Relaxed crystal structures

Mn2Ni2GeSe (P-4m2), relaxed in r2SCAN:
{"group": "P-4m2", "cell": {"a": 3.988, "c": 5.635}, "sites": [["Mn", "1a", 0, 0, 0], ["Mn", "1c", 0.5, 0.5, 0.5], ["Ge", "1b", 0.5, 0.5, 0], ["Se", "1d", 0, 0, 0.5], ["Ni", "2g", 0, 0.5, 0.2506]]}

CoNiAl (P-3m1), relaxed in r2SCAN:
{"group": "P-3m1", "cell": {"a": 4.035, "c": 4.915}, "sites": [["Co", "1a", 0, 0, 0], ["Co", "1b", 0, 0, 0.5], ["Ni", "2d", "1/3", "2/3", 0.1751], ["Al", "2d", "1/3", "2/3", 0.6777]]}
